Relaxed structures from a DFT study of Mg at the coincidence interface of Cu(111) with Ti(0001)

They can include metastable forms and reference structures, such as a clean host or a free molecule. Learned potentials proposed many of the starting structures, and made any amorphous part.

A periodic cell (Cu83MgTi36), relaxed in r2SCAN with the first 21 atoms held:
120
Lattice="7.5846 4.379 0 -7.5846 4.379 0 0 0 23.9018" pbc="T T T"
Ti -0.795 1.485 19.975
Ti -3.324 2.944 19.976
Ti 1.733 2.944 19.976
Ti -5.852 4.404 19.991
Ti -0.795 4.404 19.991
Ti 4.261 4.404 19.991
Ti -3.324 5.864 19.975
Ti 1.733 5.864 19.975
Ti -0.795 7.323 19.976
Cu -2.06 2.221 22.222
Cu 0.474 2.211 22.222
Cu 2.997 2.221 22.222
Cu -3.33 4.401 22.222
Cu 1.727 4.401 22.222
Cu 6.783 4.401 22.222
Cu -2.054 6.59 22.222
Cu 0.469 6.6 22.222
Cu 3.002 6.59 22.222
Cu -5.852 4.404 22.43
Cu -0.795 4.404 22.43
Cu 4.261 4.404 22.43
Cu -0.787 1.49 0.439
Cu -3.316 5.869 0.441
Cu 1.742 5.87 0.44
Cu 1.741 1.51 0.479
Cu -4.563 3.67 0.482
Cu -2.069 3.67 0.481
Cu 0.495 3.67 0.479
Cu 2.988 3.671 0.483
Cu 5.55 3.669 0.481
Cu -0.787 5.887 0.479
Cu 4.271 5.889 0.478
Cu 0.459 8.048 0.484
Cu 0.481 0.764 2.525
Cu -3.309 2.955 2.544
Cu -0.78 2.95 2.522
Cu 1.748 2.954 2.544
Cu 4.275 2.95 2.529
Cu -4.576 5.146 2.526
Cu -2.048 5.144 2.525
Cu 0.487 5.144 2.524
Cu 3.014 5.147 2.525
Cu 5.543 5.143 2.524
Cu -0.782 7.326 2.544
Cu 1.747 7.33 2.53
Cu -2.035 2.226 4.586
Cu 0.489 2.226 4.586
Cu 3.015 2.23 4.599
Cu -5.834 4.418 4.595
Cu -3.312 4.426 4.584
Cu -0.773 4.417 4.581
Cu 1.766 4.427 4.581
Cu 4.289 4.418 4.591
Cu 6.812 4.407 4.583
Cu -2.041 6.6 4.597
Cu 0.492 6.6 4.598
Cu 3.021 6.61 4.596
Cu -0.766 1.477 6.632
Cu -2.047 3.701 6.625
Cu 0.525 3.707 6.623
Cu 1.747 1.508 6.664
Cu -4.564 3.702 6.656
Cu 3.039 3.697 6.652
Cu 5.559 3.682 6.653
Cu -3.305 5.885 6.664
Cu -0.769 5.868 6.661
Cu 1.774 5.888 6.661
Cu 4.299 5.889 6.659
Cu 0.499 8.057 6.655
Cu 0.532 0.717 8.736
Cu -3.324 2.962 8.729
Cu 1.827 2.96 8.728
Cu 4.319 2.971 8.734
Cu 3.027 5.134 8.727
Cu 5.515 5.135 8.724
Cu -4.565 5.166 8.731
Cu -2.047 5.175 8.728
Cu 0.508 5.219 8.725
Cu 1.791 7.348 8.736
Cu -0.758 7.351 8.724
Mg -0.726 2.966 8.773
Cu 3.114 2.321 10.835
Cu -3.372 4.431 10.789
Cu 1.643 4.415 10.781
Cu 6.721 4.462 10.784
Cu 3.08 6.514 10.814
Cu -1.951 6.556 10.809
Cu 0.552 6.718 10.836
Cu 0.625 2.113 10.88
Cu -2.007 2.331 10.897
Cu -5.787 4.4 10.892
Cu 4.293 4.426 10.895
Cu -0.773 4.462 10.948
Ti -5.034 2.971 13.104
Ti -0.006 2.978 13.119
Ti 5.068 2.967 13.105
Ti -7.494 4.396 13.086
Ti -2.452 4.391 13.104
Ti 2.605 4.379 13.085
Ti -5.051 5.821 13.116
Ti 0.019 5.829 13.128
Ti 5.064 5.802 13.147
Ti -0.792 1.47 15.332
Ti -3.332 2.949 15.335
Ti 1.716 2.948 15.328
Ti -3.328 5.854 15.328
Ti 1.74 5.85 15.323
Ti -0.81 7.335 15.326
Ti -5.871 4.387 15.367
Ti -0.818 4.398 15.376
Ti 4.232 4.382 15.373
Ti -5.018 5.85 17.747
Ti 0.042 5.852 17.749
Ti -2.489 1.469 17.751
Ti -5.015 2.947 17.751
Ti 0.039 2.948 17.753
Ti 5.098 2.946 17.751
Ti -7.528 4.399 17.752
Ti -2.474 4.399 17.754
Ti 2.581 4.397 17.751

A periodic cell (Cu83MgTi36), relaxed in r2SCAN with the first 21 atoms held:
120
Lattice="7.5846 4.379 0 -7.5846 4.379 0 0 0 23.9018" pbc="T T T"
Ti -0.795 1.485 19.975
Ti -3.324 2.944 19.976
Ti 1.733 2.944 19.976
Ti -5.852 4.404 19.991
Ti -0.795 4.404 19.991
Ti 4.261 4.404 19.991
Ti -3.324 5.864 19.975
Ti 1.733 5.864 19.975
Ti -0.795 7.323 19.976
Cu -2.06 2.221 22.222
Cu 0.474 2.211 22.222
Cu 2.997 2.221 22.222
Cu -3.33 4.401 22.222
Cu 1.727 4.401 22.222
Cu 6.783 4.401 22.222
Cu -2.054 6.59 22.222
Cu 0.469 6.6 22.222
Cu 3.002 6.59 22.222
Cu -5.852 4.404 22.43
Cu -0.795 4.404 22.43
Cu 4.261 4.404 22.43
Cu -0.793 1.488 0.438
Cu -3.323 5.867 0.438
Cu 1.735 5.865 0.438
Cu 1.735 1.506 0.479
Cu -4.569 3.666 0.482
Cu -2.075 3.668 0.482
Cu 0.488 3.667 0.48
Cu 2.982 3.667 0.48
Cu 5.544 3.667 0.482
Cu -0.794 5.886 0.482
Cu 4.264 5.886 0.481
Cu 0.454 8.046 0.483
Cu 0.47 0.759 2.524
Cu -3.321 2.948 2.548
Cu -0.793 2.947 2.524
Cu 1.735 2.948 2.541
Cu 4.264 2.947 2.524
Cu -4.584 5.138 2.525
Cu -2.064 5.142 2.525
Cu 0.472 5.139 2.524
Cu 2.999 5.138 2.524
Cu 5.535 5.141 2.525
Cu 1.735 7.318 2.525
Cu -0.793 7.327 2.55
Cu -2.049 2.223 4.598
Cu 0.471 2.219 4.584
Cu 3.003 2.219 4.585
Cu -5.847 4.395 4.577
Cu -3.324 4.415 4.597
Cu -0.802 4.417 4.577
Cu 1.738 4.413 4.584
Cu 4.278 4.415 4.577
Cu 6.8 4.414 4.599
Cu -2.062 6.602 4.599
Cu 0.474 6.592 4.6
Cu 3 6.592 4.597
Cu 1.737 1.466 6.62
Cu 0.455 3.697 6.619
Cu 3.029 3.694 6.619
Cu -0.775 1.501 6.674
Cu -4.582 3.673 6.651
Cu -2.06 3.689 6.652
Cu 5.544 3.692 6.656
Cu -3.33 5.881 6.674
Cu -0.802 5.875 6.656
Cu 1.739 5.857 6.674
Cu 4.277 5.875 6.652
Cu 0.479 8.047 6.656
Cu 0.451 0.706 8.739
Cu -3.315 2.954 8.72
Cu -0.815 2.962 8.729
Cu 4.333 2.96 8.741
Cu -4.576 5.116 8.728
Cu -2.056 5.123 8.729
Cu 0.439 5.195 8.74
Cu 3.028 5.162 8.728
Cu 5.518 5.158 8.729
Cu -0.787 7.332 8.726
Cu 1.76 7.338 8.729
Mg 1.741 2.955 8.754
Cu -2.013 2.311 10.813
Cu -3.407 4.409 10.807
Cu 6.666 4.405 10.816
Cu -1.97 6.497 10.815
Cu 3.064 6.531 10.806
Cu 0.531 6.725 10.82
Cu 0.498 2.103 10.873
Cu 3.101 2.302 10.88
Cu -5.829 4.429 10.884
Cu -0.778 4.392 10.883
Cu 4.248 4.417 10.883
Cu 1.628 4.465 10.874
Ti -2.497 1.445 13.101
Ti -5.034 2.974 13.099
Ti 0.031 3.002 13.127
Ti 5.085 2.983 13.096
Ti -7.491 4.395 13.1
Ti -2.439 4.404 13.102
Ti 2.637 4.382 13.129
Ti -5.052 5.817 13.129
Ti 0.021 5.825 13.099
Ti -0.792 1.484 15.322
Ti -3.327 2.943 15.321
Ti 1.729 2.943 15.345
Ti -3.326 5.871 15.322
Ti 1.727 5.862 15.322
Ti -0.799 7.322 15.326
Ti -5.856 4.392 15.375
Ti -0.803 4.41 15.375
Ti 4.271 4.404 15.375
Ti -2.48 1.476 17.75
Ti 5.102 2.948 17.75
Ti -7.526 4.403 17.749
Ti -2.472 4.402 17.75
Ti 0.047 5.854 17.749
Ti -5.01 2.946 17.75
Ti 0.044 2.95 17.754
Ti 2.59 4.403 17.753
Ti -5.01 5.851 17.753

A periodic cell (Cu83MgTi36), relaxed in r2SCAN with the first 21 atoms held:
120
Lattice="7.5846 4.379 0 -7.5846 4.379 0 0 0 23.9018" pbc="T T T"
Ti -0.795 1.485 19.975
Ti -3.324 2.944 19.976
Ti 1.733 2.944 19.976
Ti -5.852 4.404 19.991
Ti -0.795 4.404 19.991
Ti 4.261 4.404 19.991
Ti -3.324 5.864 19.975
Ti 1.733 5.864 19.975
Ti -0.795 7.323 19.976
Cu -2.06 2.221 22.222
Cu 0.474 2.211 22.222
Cu 2.997 2.221 22.222
Cu -3.33 4.401 22.222
Cu 1.727 4.401 22.222
Cu 6.783 4.401 22.222
Cu -2.054 6.59 22.222
Cu 0.469 6.6 22.222
Cu 3.002 6.59 22.222
Cu -5.852 4.404 22.43
Cu -0.795 4.404 22.43
Cu 4.261 4.404 22.43
Cu -0.796 1.49 0.437
Cu -3.325 5.869 0.439
Cu 1.732 5.869 0.439
Cu 1.733 1.509 0.477
Cu -4.571 3.669 0.48
Cu -2.078 3.671 0.48
Cu 0.486 3.668 0.479
Cu 2.98 3.671 0.48
Cu 5.542 3.668 0.48
Cu -0.796 5.887 0.479
Cu 4.261 5.888 0.48
Cu 0.451 8.048 0.48
Cu 0.465 0.763 2.521
Cu -3.326 2.954 2.544
Cu -0.797 2.95 2.52
Cu 1.733 2.952 2.541
Cu 4.26 2.951 2.524
Cu -4.589 5.144 2.522
Cu -2.065 5.144 2.525
Cu 0.469 5.141 2.521
Cu 2.994 5.144 2.525
Cu 5.527 5.144 2.521
Cu -0.798 7.33 2.544
Cu 1.731 7.328 2.523
Cu -2.061 2.228 4.587
Cu 0.465 2.226 4.579
Cu 2.999 2.227 4.588
Cu -5.854 4.414 4.581
Cu -3.332 4.424 4.588
Cu -0.799 4.416 4.58
Cu 1.734 4.419 4.585
Cu 4.266 4.42 4.582
Cu 6.788 4.418 4.585
Cu -2.065 6.606 4.596
Cu 0.468 6.597 4.587
Cu 2.993 6.606 4.594
Cu -0.797 1.503 6.64
Cu 1.729 1.5 6.634
Cu -2.072 3.698 6.631
Cu 0.47 3.693 6.63
Cu 3.012 3.697 6.63
Cu 0.468 8.052 6.629
Cu -4.593 3.698 6.654
Cu 5.532 3.698 6.652
Cu -3.33 5.885 6.669
Cu -0.801 5.874 6.651
Cu 1.732 5.875 6.658
Cu 4.262 5.885 6.652
Cu 0.46 0.721 8.667
Cu -3.336 2.978 8.707
Cu -0.806 2.985 8.667
Cu 1.76 2.985 8.662
Cu 4.29 2.982 8.72
Cu -2.072 5.134 8.723
Cu 3.004 5.141 8.711
Cu -4.625 5.18 8.737
Cu 0.447 5.151 8.72
Cu 5.523 5.178 8.73
Cu -0.798 7.331 8.709
Cu 1.745 7.337 8.713
Mg 0.518 2.155 10.757
Cu 3.104 2.347 10.816
Cu -2.064 2.352 10.794
Cu -3.428 4.442 10.797
Cu 6.654 4.371 10.809
Cu 1.66 4.483 10.785
Cu -1.997 6.512 10.796
Cu 3.051 6.538 10.79
Cu 0.507 6.698 10.793
Cu -5.83 4.364 10.883
Cu -0.796 4.436 10.904
Cu 4.258 4.445 10.874
Ti -2.473 1.427 13.088
Ti -5.015 2.962 13.103
Ti 5.091 2.974 13.096
Ti -7.477 4.397 13.109
Ti -2.432 4.392 13.089
Ti 2.624 4.36 13.087
Ti -5.033 5.811 13.11
Ti 0.028 5.824 13.09
Ti 0.014 3.005 13.26
Ti -3.298 2.936 15.314
Ti 1.725 5.838 15.309
Ti -3.327 5.855 15.322
Ti -0.787 7.321 15.326
Ti -0.807 1.454 15.357
Ti 1.764 2.934 15.36
Ti -5.849 4.398 15.374
Ti -0.817 4.442 15.4
Ti 4.257 4.411 15.36
Ti -5.006 2.943 17.744
Ti 5.105 2.948 17.738
Ti -2.484 1.472 17.753
Ti 0.045 2.952 17.761
Ti -7.52 4.399 17.755
Ti -2.473 4.401 17.753
Ti 2.592 4.402 17.753
Ti -5.009 5.848 17.756
Ti 0.051 5.858 17.753

A periodic cell (Cu83MgTi36), relaxed in r2SCAN with the first 21 atoms held:
120
Lattice="7.5846 4.379 0 -7.5846 4.379 0 0 0 23.9018" pbc="T T T"
Ti -0.795 1.485 19.975
Ti -3.324 2.944 19.976
Ti 1.733 2.944 19.976
Ti -5.852 4.404 19.991
Ti -0.795 4.404 19.991
Ti 4.261 4.404 19.991
Ti -3.324 5.864 19.975
Ti 1.733 5.864 19.975
Ti -0.795 7.323 19.976
Cu -2.06 2.221 22.222
Cu 0.474 2.211 22.222
Cu 2.997 2.221 22.222
Cu -3.33 4.401 22.222
Cu 1.727 4.401 22.222
Cu 6.783 4.401 22.222
Cu -2.054 6.59 22.222
Cu 0.469 6.6 22.222
Cu 3.002 6.59 22.222
Cu -5.852 4.404 22.43
Cu -0.795 4.404 22.43
Cu 4.261 4.404 22.43
Cu -0.795 1.488 0.438
Cu -3.322 5.868 0.438
Cu 1.735 5.866 0.438
Cu 1.735 1.507 0.477
Cu -4.569 3.667 0.478
Cu -2.075 3.669 0.481
Cu 0.487 3.667 0.48
Cu 2.981 3.668 0.481
Cu 5.544 3.668 0.48
Cu -0.793 5.886 0.479
Cu 4.263 5.886 0.48
Cu 0.453 8.047 0.478
Cu 0.467 0.762 2.52
Cu -0.795 2.947 2.524
Cu 1.735 2.947 2.54
Cu 4.265 2.948 2.525
Cu -3.323 2.951 2.54
Cu -4.583 5.141 2.52
Cu -2.058 5.142 2.523
Cu 0.473 5.138 2.524
Cu 2.998 5.138 2.525
Cu 5.527 5.141 2.526
Cu -0.791 7.329 2.54
Cu 1.736 7.324 2.52
Cu -2.062 2.225 4.588
Cu 0.467 2.222 4.584
Cu 3.005 2.222 4.586
Cu -5.847 4.412 4.572
Cu -3.317 4.418 4.584
Cu -0.791 4.412 4.588
Cu 1.738 4.406 4.587
Cu 4.266 4.412 4.595
Cu 6.792 4.416 4.585
Cu -2.05 6.606 4.587
Cu 0.476 6.597 4.585
Cu 2.999 6.598 4.585
Cu -0.807 1.505 6.637
Cu 1.736 1.496 6.627
Cu -4.578 3.687 6.627
Cu -3.301 5.887 6.637
Cu 1.741 5.856 6.638
Cu 0.476 8.061 6.627
Cu -2.058 3.688 6.651
Cu 0.476 3.68 6.652
Cu 3.007 3.676 6.658
Cu 5.539 3.692 6.659
Cu -0.784 5.877 6.652
Cu 4.258 5.876 6.659
Cu 0.441 0.769 8.654
Cu 1.744 2.939 8.724
Cu -3.333 2.965 8.725
Cu -0.786 2.97 8.712
Cu 4.298 2.968 8.729
Cu -2.042 5.138 8.711
Cu 0.463 5.143 8.713
Cu 2.999 5.115 8.727
Cu -4.562 5.177 8.654
Cu 5.507 5.168 8.729
Cu -0.772 7.349 8.726
Cu 1.757 7.304 8.655
Cu 0.489 2.184 10.774
Cu -2.011 2.326 10.806
Cu 3.071 2.348 10.837
Mg -5.843 4.417 10.769
Cu -3.36 4.441 10.78
Cu 1.638 4.413 10.8
Cu 6.661 4.425 10.831
Cu -1.986 6.526 10.796
Cu 3.078 6.491 10.826
Cu 0.512 6.641 10.788
Cu -0.787 4.416 10.884
Cu 4.269 4.416 10.881
Ti -2.499 1.442 13.099
Ti 0.035 2.971 13.096
Ti 5.085 2.973 13.098
Ti -2.439 4.387 13.1
Ti 2.62 4.394 13.1
Ti 0.025 5.824 13.1
Ti -5.018 2.953 13.154
Ti -7.514 4.392 13.159
Ti -5.014 5.84 13.161
Ti -0.8 1.494 15.335
Ti -3.317 2.939 15.339
Ti 1.724 2.947 15.339
Ti -3.31 5.859 15.336
Ti 1.724 5.852 15.336
Ti -0.802 7.307 15.339
Ti -5.851 4.398 15.393
Ti -0.795 4.397 15.361
Ti 4.261 4.398 15.358
Ti 0.045 2.951 17.75
Ti -2.464 4.399 17.749
Ti 0.044 5.848 17.749
Ti -2.483 1.469 17.751
Ti -5.011 2.948 17.755
Ti 5.101 2.95 17.752
Ti -7.523 4.4 17.755
Ti 2.592 4.4 17.751
Ti -5.01 5.85 17.755

A periodic cell (Cu84MgTi36), relaxed in r2SCAN with the first 21 atoms held:
121
Lattice="7.5846 4.379 0 -7.5846 4.379 0 0 0 23.9018" pbc="T T T"
Ti -0.795 1.485 19.975
Ti -3.324 2.944 19.976
Ti 1.733 2.944 19.976
Ti -5.852 4.404 19.991
Ti -0.795 4.404 19.991
Ti 4.261 4.404 19.991
Ti -3.324 5.864 19.975
Ti 1.733 5.864 19.975
Ti -0.795 7.323 19.976
Cu -2.06 2.221 22.222
Cu 0.474 2.211 22.222
Cu 2.997 2.221 22.222
Cu -3.33 4.401 22.222
Cu 1.727 4.401 22.222
Cu 6.783 4.401 22.222
Cu -2.054 6.59 22.222
Cu 0.469 6.6 22.222
Cu 3.002 6.59 22.222
Cu -5.852 4.404 22.43
Cu -0.795 4.404 22.43
Cu 4.261 4.404 22.43
Cu -0.792 1.491 0.43
Cu -3.32 5.871 0.425
Cu 1.734 5.872 0.425
Cu 1.737 1.512 0.469
Cu -4.564 3.671 0.469
Cu -2.073 3.669 0.471
Cu 0.488 3.67 0.471
Cu 2.98 3.671 0.47
Cu 5.546 3.672 0.466
Cu -0.791 5.892 0.465
Cu 4.264 5.89 0.469
Cu 0.455 8.052 0.47
Cu 0.473 0.77 2.509
Cu -0.792 2.948 2.513
Cu -3.316 2.951 2.528
Cu 1.732 2.955 2.529
Cu 4.263 2.955 2.497
Cu -4.578 5.148 2.502
Cu -2.055 5.146 2.497
Cu 0.472 5.148 2.501
Cu 2.991 5.148 2.501
Cu 5.53 5.146 2.506
Cu -0.789 7.34 2.517
Cu 1.742 7.334 2.502
Cu 4.253 4.427 4.542
Cu -2.051 6.612 4.538
Cu 0.484 6.618 4.547
Cu -2.051 2.22 4.582
Cu 0.47 2.228 4.586
Cu 3.003 2.235 4.557
Cu -5.835 4.426 4.553
Cu -3.309 4.42 4.553
Cu -0.789 4.413 4.551
Cu 1.724 4.425 4.564
Cu 6.801 4.431 4.562
Cu 3.003 6.605 4.565
Cu 1.746 1.506 6.619
Cu -4.564 3.685 6.597
Cu -2.037 3.687 6.612
Cu 0.47 3.7 6.643
Cu 2.978 3.714 6.598
Cu 5.505 3.724 6.555
Cu -3.304 5.89 6.582
Cu -0.763 5.88 6.563
Cu 1.738 5.89 6.624
Cu 4.267 5.88 6.641
Cu 0.498 8.09 6.596
Cu -0.786 1.502 6.676
Cu -0.864 7.372 8.499
Cu 4.212 3 8.583
Cu -4.55 5.111 8.61
Cu -1.987 5.185 8.591
Cu 0.49 0.735 8.726
Cu 1.746 2.941 8.668
Cu -3.262 2.979 8.662
Cu -0.728 2.989 8.738
Cu 0.511 5.185 8.743
Cu 2.994 5.194 8.711
Cu 1.766 7.33 8.678
Cu 5.514 5.177 8.763
Cu -3.034 4.496 10.635
Cu -2.266 6.757 10.606
Cu 2.95 1.978 10.673
Mg 0.077 7.497 10.74
Cu 3.67 4.177 10.832
Cu -3.596 2.157 10.947
Cu 1.179 3.599 10.94
Cu -5.273 4.026 10.872
Cu -0.693 5.019 10.903
Cu 1.786 5.837 10.934
Cu -1.333 2.752 11.047
Cu 0.608 1.324 11.084
Cu 5.925 4.765 11.11
Ti -5.044 2.912 13.145
Ti -2.478 4.363 13.08
Ti 2.579 4.391 13.133
Ti -5.044 5.833 13.096
Ti -2.459 7.32 13.066
Ti -2.485 1.48 13.22
Ti 0.037 2.928 13.202
Ti 0.069 5.817 13.188
Ti 0.035 0.038 13.263
Ti -3.321 5.861 15.316
Ti -0.803 1.492 15.446
Ti 1.735 2.929 15.369
Ti -3.342 2.96 15.375
Ti -5.84 4.403 15.389
Ti -0.834 4.384 15.383
Ti 4.273 4.36 15.365
Ti 1.744 5.844 15.384
Ti -0.819 7.299 15.386
Ti -2.502 1.466 17.766
Ti 5.098 2.949 17.752
Ti -5.019 2.957 17.77
Ti 0.048 2.965 17.771
Ti -7.514 4.391 17.773
Ti -2.465 4.401 17.75
Ti 2.604 4.393 17.763
Ti -5.01 5.844 17.75
Ti 0.039 5.839 17.765

A slab (Cu83MgTi36, net moment 9.8 μB), relaxed in r2SCAN with the first 21 atoms held:
120
Lattice="7.5846 4.379 0 -7.5846 4.379 0 0 0 34.55" pbc="T T F"
Ti -0.796 1.485 13.37
Ti -3.325 2.944 13.371
Ti 1.732 2.944 13.371
Ti -5.853 4.404 13.387
Ti -0.796 4.404 13.387
Ti 4.26 4.404 13.387
Ti -3.324 5.863 13.37
Ti 1.732 5.863 13.37
Ti -0.796 7.323 13.371
Cu -2.06 2.221 15.617
Cu 0.474 2.211 15.617
Cu 2.997 2.221 15.617
Cu -3.33 4.401 15.617
Cu 1.726 4.401 15.617
Cu 6.783 4.401 15.617
Cu -2.054 6.59 15.617
Cu 0.468 6.6 15.617
Cu 3.002 6.59 15.617
Cu -5.853 4.404 15.825
Cu -0.796 4.404 15.825
Cu 4.26 4.404 15.825
Ti 0.042 0.034 6.497
Ti -2.481 1.496 6.496
Ti 2.575 1.496 6.496
Ti -5.009 2.95 6.492
Ti 0.047 2.95 6.492
Ti 5.103 2.95 6.492
Ti -2.486 4.412 6.497
Ti 2.57 4.413 6.497
Ti 0.047 5.875 6.496
Ti -0.796 1.494 8.697
Ti -3.327 2.951 8.697
Ti 1.729 2.951 8.697
Ti -5.852 4.409 8.691
Ti -0.795 4.409 8.691
Ti 4.261 4.409 8.691
Ti -3.324 5.873 8.697
Ti 1.732 5.873 8.697
Ti -0.799 7.33 8.697
Ti -2.491 1.47 11.146
Ti -5.018 2.962 11.146
Ti 0.039 2.962 11.146
Ti 5.095 2.962 11.146
Ti -7.52 4.404 11.146
Ti -2.463 4.404 11.146
Ti 2.593 4.404 11.146
Ti -5.019 5.85 11.146
Ti 0.037 5.849 11.146
Cu -0.791 1.487 17.744
Cu -3.32 5.866 17.743
Cu 1.737 5.866 17.743
Cu 1.737 1.506 17.785
Cu -4.567 3.666 17.783
Cu -2.072 3.667 17.786
Cu 0.488 3.667 17.785
Cu 2.983 3.667 17.786
Cu 5.544 3.667 17.784
Cu -0.792 5.885 17.784
Cu 4.265 5.885 17.784
Cu 0.456 8.047 17.786
Cu 0.471 0.76 19.837
Cu -0.789 2.943 19.837
Cu 4.264 2.943 19.834
Cu -4.581 5.137 19.835
Cu -2.056 5.137 19.834
Cu 0.475 5.139 19.835
Cu 2.998 5.137 19.834
Cu 5.531 5.137 19.835
Cu 1.737 7.324 19.834
Cu -3.318 2.946 19.852
Cu 1.736 2.946 19.855
Cu -0.791 7.328 19.852
Cu -2.051 2.215 21.907
Cu 0.472 2.216 21.916
Cu 3 2.215 21.908
Cu -5.847 4.409 21.903
Cu -3.317 4.407 21.904
Cu -0.789 4.406 21.903
Cu 1.735 4.407 21.907
Cu 4.263 4.405 21.899
Cu 6.794 4.411 21.907
Cu -2.056 6.596 21.901
Cu 0.475 6.598 21.904
Cu 3 6.595 21.901
Cu -0.788 1.489 23.985
Cu 1.736 1.488 23.983
Cu -4.582 3.678 23.963
Cu -2.05 3.675 23.97
Cu 0.474 3.676 23.982
Cu 2.999 3.675 23.971
Cu 5.53 3.678 23.963
Cu -3.318 5.867 23.964
Cu -0.789 5.867 23.962
Cu 1.738 5.867 23.965
Cu 4.267 5.866 23.963
Cu 0.474 8.061 23.971
Cu -3.317 2.954 26.018
Cu 4.274 2.954 26.019
Cu -4.581 5.142 26.025
Cu -2.055 5.14 26.018
Cu 0.478 5.136 26.025
Cu 3.012 5.141 26.019
Cu 5.538 5.141 26.026
Cu -0.784 7.324 26.018
Cu 1.741 7.324 26.018
Cu 0.478 0.771 26.061
Cu -0.777 2.945 26.061
Cu 1.733 2.945 26.061
Cu -2.096 2.218 28.062
Cu 3.054 2.219 28.062
Cu -5.815 4.371 28.061
Cu -3.31 4.409 28.07
Cu 4.269 4.409 28.072
Cu 6.774 4.371 28.062
Cu -0.806 4.452 28.061
Cu 1.765 4.452 28.061
Cu -2.049 6.6 28.069
Cu 0.48 6.603 28.07
Cu 3.007 6.6 28.069
Mg 0.48 2.221 28.615

A slab (Cu84MgTi36, net moment 7.8 μB), relaxed in r2SCAN with the first 21 atoms held:
121
Lattice="7.5846 4.379 0 -7.5846 4.379 0 0 0 34.55" pbc="T T F"
Ti -0.796 1.485 13.37
Ti -3.325 2.944 13.371
Ti 1.732 2.944 13.371
Ti -5.853 4.404 13.387
Ti -0.796 4.404 13.387
Ti 4.26 4.404 13.387
Ti -3.324 5.863 13.37
Ti 1.732 5.863 13.37
Ti -0.796 7.323 13.371
Cu -2.06 2.221 15.617
Cu 0.474 2.211 15.617
Cu 2.997 2.221 15.617
Cu -3.33 4.401 15.617
Cu 1.726 4.401 15.617
Cu 6.783 4.401 15.617
Cu -2.054 6.59 15.617
Cu 0.468 6.6 15.617
Cu 3.002 6.59 15.617
Cu -5.853 4.404 15.825
Cu -0.796 4.404 15.825
Cu 4.26 4.404 15.825
Mg 0.052 2.939 4.356
Ti 0.033 0.094 6.404
Ti -2.427 1.518 6.407
Ti 2.521 1.531 6.404
Ti -2.431 4.387 6.404
Ti 2.517 4.372 6.407
Ti 0.035 5.811 6.404
Ti 5.1 2.948 6.533
Ti -5.013 2.948 6.58
Ti 0.043 2.95 6.887
Ti -3.244 2.951 8.688
Ti -5.898 4.481 8.685
Ti 4.219 4.474 8.66
Ti -3.366 5.806 8.661
Ti 1.685 5.797 8.688
Ti -0.726 7.331 8.662
Ti -0.866 1.373 8.798
Ti 1.863 2.948 8.798
Ti -0.869 4.528 8.791
Ti -5.019 2.959 11.132
Ti 0.036 2.963 11.111
Ti 5.094 2.96 11.11
Ti -2.502 1.47 11.153
Ti -7.516 4.393 11.153
Ti -2.472 4.405 11.154
Ti 2.597 4.412 11.153
Ti -5.013 5.839 11.153
Ti 0.039 5.856 11.154
Cu -0.792 1.486 17.744
Cu -3.32 5.865 17.744
Cu 1.736 5.865 17.744
Cu 1.736 1.506 17.785
Cu -4.568 3.666 17.784
Cu -2.073 3.667 17.786
Cu 0.488 3.666 17.785
Cu 2.983 3.667 17.786
Cu 5.544 3.666 17.784
Cu -0.792 5.884 17.785
Cu 4.264 5.885 17.785
Cu 0.455 8.046 17.786
Cu 0.47 0.758 19.836
Cu -0.792 2.943 19.836
Cu 4.265 2.943 19.836
Cu -4.582 5.137 19.836
Cu -2.058 5.137 19.836
Cu 0.474 5.137 19.836
Cu 2.998 5.137 19.836
Cu 5.53 5.137 19.835
Cu 1.737 7.322 19.836
Cu -3.32 2.947 19.853
Cu 1.736 2.947 19.854
Cu -0.792 7.326 19.854
Cu -2.056 2.215 21.907
Cu 0.47 2.216 21.907
Cu 3.001 2.215 21.907
Cu -5.849 4.405 21.902
Cu -3.321 4.407 21.907
Cu -0.793 4.405 21.902
Cu 1.736 4.407 21.907
Cu 4.264 4.405 21.902
Cu 6.792 4.407 21.907
Cu -2.058 6.594 21.907
Cu 0.473 6.594 21.907
Cu 2.998 6.594 21.906
Cu -0.789 1.488 23.973
Cu 1.738 1.488 23.971
Cu -4.582 3.678 23.971
Cu -2.054 3.677 23.971
Cu 0.474 3.678 23.971
Cu 3.003 3.677 23.971
Cu 5.53 3.678 23.971
Cu -3.318 5.867 23.973
Cu -0.79 5.867 23.971
Cu 1.739 5.867 23.973
Cu 4.267 5.867 23.971
Cu 0.474 8.056 23.971
Cu 0.477 0.76 26.031
Cu -3.315 2.949 26.03
Cu -0.787 2.949 26.03
Cu 1.741 2.949 26.03
Cu 4.27 2.949 26.03
Cu -4.579 5.139 26.03
Cu -2.051 5.139 26.031
Cu 0.477 5.139 26.03
Cu 3.006 5.139 26.031
Cu 5.534 5.139 26.03
Cu -0.787 7.328 26.03
Cu 1.741 7.328 26.03
Cu -2.051 2.219 28.072
Cu 0.477 2.219 28.073
Cu 3.005 2.219 28.072
Cu -5.843 4.409 28.072
Cu -3.315 4.409 28.073
Cu -0.787 4.409 28.072
Cu 1.741 4.409 28.073
Cu 4.269 4.409 28.072
Cu 6.798 4.409 28.073
Cu -2.051 6.598 28.073
Cu 0.477 6.598 28.072
Cu 3.005 6.598 28.073
